Relaxed structures: Aea2 Si2CN4(100) on Ia-3 In2O3(100)

3 cells of Si2CN4(100) on 1 of In2O3(100), with [013] along [001]; the film is strained by +3.0% and −1.0% in the plane and −1.5% along its normal. The learned potential PET-MAD placed the film on the substrate, for up to three pairs of terminations. DFT then relaxed up to 6 Å on each side of the interface, with the rest of the substrate held and the rest of the film rigid, and the same atoms of each slab alone.

The interface (21 C, 64 In, 84 N, 96 O and 42 Si atoms), relaxed in r2SCAN+rVV10:
307
Lattice="10.1503 0 0 0 10.1503 0 0 0 53.76" pbc="T T F"
O 9.063 6.175 6.83
In 9.81 7.582 8.038
In 8.007 5.124 8.247
In 4.911 7.549 8.357
O 1.586 8.314 8.482
In 2.464 0.05 8.571
O 6.762 7.004 8.59
O 3.758 1.6 8.935
O 9.254 3.575 9.045
O 6.848 0.972 9.129
O 3.711 6.112 9.136
O 8.887 9.05 9.126
O 6.502 4.15 9.319
O 4.015 9.008 9.437
O 1.096 1.173 9.58
O 9.12 6.37 9.709
In 7.719 2.528 10.156
In 5.231 0.528 10.271
In 2.558 7.486 10.384
In 7.685 7.775 10.433
In 2.567 2.405 10.501
In 5.186 5.231 10.469
In 10.044 4.728 10.581
In 10.078 9.917 10.555
O 9.011 1.278 11.444
O 3.969 3.799 11.373
O 1.167 6.225 11.392
O 6.163 8.992 11.351
O 1.588 8.976 11.636
O 1.238 3.496 11.744
O 6.661 6.248 11.689
O 3.58 1.018 11.751
O 6.303 1.668 11.812
O 8.538 3.937 11.815
O 3.912 6.586 11.837
O 8.939 8.676 11.969
In 7.537 0.091 12.614
In 2.576 5.068 12.623
In 5.429 7.638 12.92
In 4.767 2.494 12.971
In 9.784 2.545 12.97
In 0.34 7.61 12.952
In 7.593 5.089 13.287
In 2.547 10.12 13.277
O 8.582 1.111 14.14
O 1.201 1.568 14.05
O 6.276 3.507 14.05
O 3.507 3.964 14.14
O 1.568 6.186 14.14
O 8.949 6.643 14.05
O 3.874 8.582 14.05
O 6.643 9.04 14.14
O 3.964 1.201 14.507
O 9.04 3.874 14.507
O 6.186 6.276 14.507
O 1.111 8.949 14.507
In 0 0.34 15.477
In 2.538 2.538 15.477
In 7.613 2.538 15.477
In 5.075 4.735 15.477
In 0 5.415 15.477
In 2.538 7.613 15.477
In 7.613 7.613 15.477
In 5.075 9.81 15.477
O 6.186 1.201 16.447
O 1.111 3.874 16.447
O 3.964 6.276 16.447
O 9.04 8.949 16.447
O 1.568 1.111 16.814
O 6.643 3.964 16.814
O 8.582 6.186 16.814
O 3.507 9.04 16.814
O 8.949 1.568 16.904
O 3.874 3.507 16.904
O 1.201 6.643 16.904
O 6.276 8.582 16.904
In 7.613 0 17.674
In 2.538 5.075 17.674
In 0.34 2.538 18.015
In 5.415 2.538 18.015
In 4.735 7.613 18.015
In 9.81 7.613 18.015
In 2.538 0 18.355
In 7.613 5.075 18.355
O 3.874 1.568 19.125
O 8.949 3.507 19.125
O 6.276 6.643 19.125
O 1.201 8.582 19.125
O 6.643 1.111 19.216
O 1.568 3.964 19.216
O 3.507 6.186 19.216
O 8.582 9.04 19.216
O 1.111 1.201 19.583
O 6.186 3.874 19.583
O 9.04 6.276 19.583
O 3.964 8.949 19.583
In 5.075 0.34 20.552
In 2.538 2.538 20.552
In 7.613 2.538 20.552
In 0 4.735 20.552
In 5.075 5.415 20.552
In 2.538 7.613 20.552
In 7.613 7.613 20.552
In 0 9.81 20.552
O 9.04 1.201 21.522
O 3.964 3.874 21.522
O 1.111 6.276 21.522
O 6.186 8.949 21.522
O 3.507 1.111 21.889
O 8.582 3.964 21.889
O 6.643 6.186 21.889
O 1.568 9.04 21.889
O 6.276 1.568 21.979
O 1.201 3.507 21.979
O 3.874 6.643 21.979
O 8.949 8.582 21.979
In 2.571 5.037 22.728
In 7.596 0.026 22.753
In 0.345 7.614 23.035
In 4.7 2.479 23.124
In 9.813 2.547 23.112
In 5.395 7.618 23.114
In 7.578 5.057 23.417
In 2.565 10.135 23.446
O 6.243 3.494 24.143
O 1.557 6.187 24.139
O 1.197 1.525 24.153
O 8.957 6.649 24.25
O 6.561 9.1 24.217
O 3.501 3.881 24.261
O 8.582 1.16 24.388
O 3.848 8.555 24.354
O 6.245 6.261 24.617
O 1.113 8.939 24.611
O 8.979 3.888 24.697
O 3.936 1.079 24.777
In 0.083 5.428 25.48
In 7.654 7.767 25.454
In 0.046 0.278 25.627
In 2.53 2.492 25.641
In 7.468 2.517 25.586
In 5.091 4.745 25.632
In 2.429 7.553 25.572
In 4.959 9.583 25.931
O 3.878 6.266 26.307
O 1.175 3.962 26.399
O 8.924 9.111 26.524
O 6.179 1.083 26.59
O 6.612 3.864 26.944
O 1.013 6.697 26.852
O 6.355 8.301 26.908
O 1.253 1.294 26.977
O 3.854 3.48 27.03
In 2.581 5.427 27.641
In 7.445 9.825 27.829
O 4.026 8.905 27.872
In 5.395 2.497 27.984
In 0.403 2.856 28.009
O 8.393 1.496 28.176
O 1.814 4.009 29.001
N 5.954 0 29.339
Si 4.891 8.765 29.255
N 9.28 3.412 29.546
N 2.67 6.405 29.596
N 5.996 7.374 29.583
Si 8.64 1.871 29.769
C 6.869 6.589 29.896
N 4.621 2.307 30.078
N 1.02 8.809 30.142
N 7.745 5.776 30.203
C 0.317 9.791 30.202
N 9.723 0.61 30.271
Si 1.934 5.032 30.254
Si 2.402 7.811 30.512
Si 5.843 1.09 30.611
C 3.868 3.152 30.637
Si 9.04 4.7 30.623
N 3.791 8.841 30.651
N 7.259 2.022 30.796
N 0.402 5.477 30.914
N 3.132 3.966 31.104
N 5.443 0.419 32.122
N 2.12 7.174 32.138
N 8.779 3.895 32.168
Si 3.981 9.645 32.194
Si 7.383 2.92 32.306
Si 0.618 6.359 32.384
N 2.638 0.567 32.5
N 5.977 3.867 32.581
C 1.803 1.427 32.716
N 9.458 7.381 32.749
C 5.241 4.805 32.831
C 8.594 8.225 32.846
N 0.949 2.272 32.915
N 7.701 9.035 32.943
N 4.46 5.696 33.065
Si 6.69 0.218 33.316
Si 10.073 3.615 33.299
Si 3.354 6.989 33.328
N 7.6 1.669 33.483
N 0.838 5.058 33.505
N 4.218 8.464 33.46
N 5.9 -0.001 34.827
N 9.283 3.383 34.827
N 2.516 6.766 34.827
Si 8.394 1.926 35.002
Si 1.628 5.31 35.002
Si 5.011 8.693 35.002
N 9.498 0.662 35.366
N 2.731 4.045 35.366
N 6.114 7.429 35.366
C 3.528 3.142 35.496
C 6.911 6.525 35.496
C 0.144 9.909 35.496
N 4.245 2.179 35.667
N 7.628 5.563 35.667
N 0.861 8.946 35.667
Si 5.655 1.252 35.996
Si 9.038 4.636 35.996
Si 2.271 8.019 35.996
N 7.125 2.141 36.16
N 0.358 5.525 36.16
N 3.741 8.908 36.16
N 5.432 0.449 37.52
N 8.815 3.833 37.52
N 2.049 7.216 37.52
Si 7.345 2.945 37.687
Si 0.578 6.328 37.687
Si 3.961 9.712 37.687
N 2.539 0.492 38.02
N 5.922 3.875 38.02
N 9.305 7.259 38.02
C 1.801 1.435 38.169
C 5.184 4.819 38.169
C 8.567 8.202 38.169
N 1.024 2.344 38.319
N 4.408 5.728 38.319
N 7.791 9.111 38.319
Si 6.701 0.238 38.682
Si 10.085 3.621 38.682
Si 3.318 7.004 38.682
N 7.588 1.695 38.86
N 0.821 5.079 38.86
N 4.205 8.462 38.86
N 5.9 -0.001 40.193
N 9.283 3.383 40.193
N 2.516 6.766 40.193
Si 8.394 1.926 40.368
Si 1.628 5.31 40.368
Si 5.011 8.693 40.368
N 9.498 0.662 40.732
N 2.731 4.045 40.732
N 6.114 7.429 40.732
C 3.528 3.142 40.862
C 6.911 6.525 40.862
C 0.144 9.909 40.862
N 4.245 2.179 41.033
N 7.628 5.563 41.033
N 0.861 8.946 41.033
Si 5.655 1.252 41.361
Si 9.038 4.636 41.361
Si 2.271 8.019 41.361
N 7.125 2.141 41.526
N 0.358 5.525 41.526
N 3.741 8.908 41.526
N 5.44 0.439 42.876
N 8.824 3.822 42.876
N 2.057 7.205 42.876
Si 7.371 2.919 43.055
Si 0.604 6.303 43.055
Si 3.987 9.686 43.055
N 2.633 0.53 43.437
N 6.016 3.914 43.437
N 9.399 7.297 43.437
C 1.811 1.408 43.577
C 5.194 4.792 43.577
C 8.578 8.175 43.577
N 0.95 2.246 43.729
N 4.333 5.63 43.729
N 7.717 9.013 43.729
Si 6.703 0.203 44.044
Si 10.087 3.587 44.044
Si 3.32 6.97 44.044
N 7.604 1.662 44.218
N 0.837 5.045 44.218
N 4.22 8.429 44.218
N 5.828 0.044 45.557
N 9.211 3.427 45.557
N 2.444 6.811 45.557
Si 8.26 2.01 45.827
Si 1.494 5.393 45.827
Si 4.877 8.776 45.827
N 9.371 0.712 46.178
C 3.409 3.217 46.245
N 2.605 4.095 46.178
C 6.793 6.6 46.245
N 5.988 7.479 46.178
C 0.026 9.983 46.245
Si 5.682 1.56 46.336
N 4.166 2.251 46.291
Si 9.066 4.944 46.336
N 7.55 5.634 46.291
Si 2.299 8.327 46.336
N 0.783 9.018 46.291
N 7.016 2.266 46.909
N 0.249 5.65 46.909
N 3.633 9.033 46.909

The strained slab of Aea2 Si2CN4(100) alone (21 C, 84 N and 42 Si atoms), relaxed in r2SCAN+rVV10:
147
Lattice="10.1503 0 0 0 10.1503 0 0 0 30.72" pbc="T T F"
N 0.954 3.132 6.618
N 4.338 6.515 6.618
N 7.721 9.898 6.618
Si 9.069 0.433 7.181
N 3.802 3.105 7.206
Si 2.301 3.817 7.181
N 7.186 6.489 7.206
Si 5.685 7.2 7.181
N 0.418 9.872 7.206
C 4.584 2.164 7.278
C 7.967 5.547 7.277
C 1.2 8.931 7.277
N 5.392 1.287 7.353
N 8.775 4.67 7.353
N 2.009 8.053 7.353
Si 9.872 3.369 7.713
Si 3.105 6.752 7.713
Si 6.489 10.136 7.713
N 8.933 1.941 7.985
N 2.166 5.325 7.985
N 5.549 8.708 7.985
N 7.148 0.335 9.318
N 0.381 3.718 9.318
N 3.765 7.101 9.318
Si 8.044 1.795 9.49
Si 1.277 5.179 9.49
Si 4.661 8.562 9.49
N 7.046 3.152 9.8
N 0.28 6.536 9.8
N 3.663 9.919 9.8
C 2.787 0.594 9.966
C 6.17 3.977 9.966
C 9.554 7.361 9.966
N 1.946 1.451 10.126
N 5.329 4.835 10.126
N 8.713 8.218 10.126
Si 0.603 2.471 10.492
Si 3.987 5.854 10.492
Si 7.37 9.238 10.491
N 9.301 1.566 10.669
N 2.534 4.949 10.669
N 5.918 8.332 10.669
N 0.834 3.268 12.01
N 4.217 6.651 12.01
N 7.601 10.035 12.01
Si 9.057 0.773 12.185
Si 2.29 4.156 12.185
Si 5.673 7.54 12.185
N 3.554 3.053 12.55
N 6.938 6.437 12.55
N 0.171 9.82 12.55
C 4.458 2.256 12.679
C 7.841 5.64 12.679
C 1.075 9.023 12.679
N 5.42 1.539 12.85
N 8.804 4.923 12.85
N 2.037 8.306 12.85
Si 6.347 0.129 13.179
Si 9.73 3.513 13.179
Si 2.964 6.896 13.179
N 8.842 2.043 13.343
N 2.075 5.426 13.343
N 5.458 8.809 13.343
N 7.151 0.352 14.703
N 0.384 3.735 14.703
N 3.767 7.119 14.703
Si 8.038 1.823 14.87
Si 1.271 5.206 14.87
Si 4.655 8.59 14.87
N 7.108 3.245 15.203
N 0.341 6.629 15.203
N 3.724 10.012 15.203
C 2.781 0.6 15.352
C 6.164 3.983 15.352
C 9.548 7.367 15.352
N 1.872 1.376 15.503
N 5.255 4.76 15.503
N 8.639 8.143 15.503
Si 0.595 2.466 15.865
Si 3.979 5.849 15.865
Si 7.362 9.233 15.865
N 9.288 1.579 16.043
N 2.521 4.963 16.043
N 5.904 8.346 16.043
N 0.834 3.268 17.376
N 4.217 6.651 17.376
N 7.601 10.035 17.376
Si 9.057 0.773 17.551
Si 2.29 4.156 17.551
Si 5.673 7.54 17.551
N 3.554 3.053 17.915
N 6.938 6.437 17.915
N 0.171 9.82 17.915
C 4.458 2.256 18.045
C 7.841 5.64 18.045
C 1.075 9.023 18.045
N 5.42 1.539 18.216
N 8.804 4.923 18.216
N 2.037 8.306 18.216
Si 6.347 0.129 18.544
Si 9.73 3.513 18.544
Si 2.964 6.896 18.544
N 8.842 2.043 18.709
N 2.075 5.426 18.709
N 5.458 8.809 18.709
N 7.161 0.344 20.059
N 0.394 3.727 20.059
N 3.778 7.111 20.059
Si 8.064 1.797 20.239
Si 1.297 5.18 20.239
Si 4.68 8.564 20.239
N 7.069 3.151 20.62
N 0.303 6.535 20.62
N 3.686 9.918 20.62
C 2.808 0.59 20.76
C 6.191 3.973 20.76
C 9.575 7.356 20.76
N 1.97 1.451 20.912
N 5.353 4.834 20.912
N 8.737 8.217 20.912
Si 0.63 2.464 21.227
Si 4.013 5.848 21.227
Si 7.397 9.231 21.227
N 9.321 1.564 21.401
N 2.554 4.947 21.401
N 5.938 8.331 21.401
N 0.789 3.34 22.74
N 4.173 6.723 22.74
N 7.556 10.107 22.74
Si 8.973 0.907 23.01
Si 2.207 4.29 23.01
Si 5.59 7.674 23.01
C 4.383 2.375 23.428
N 3.504 3.179 23.361
C 7.766 5.758 23.428
N 6.888 6.563 23.361
C 1 9.142 23.428
N 0.121 9.946 23.361
Si 6.039 0.102 23.519
N 5.349 1.618 23.474
Si 9.423 3.485 23.519
N 8.732 5.001 23.474
Si 2.656 6.869 23.519
N 1.965 8.384 23.474
N 8.717 2.151 24.092
N 1.95 5.535 24.092
N 5.333 8.918 24.092
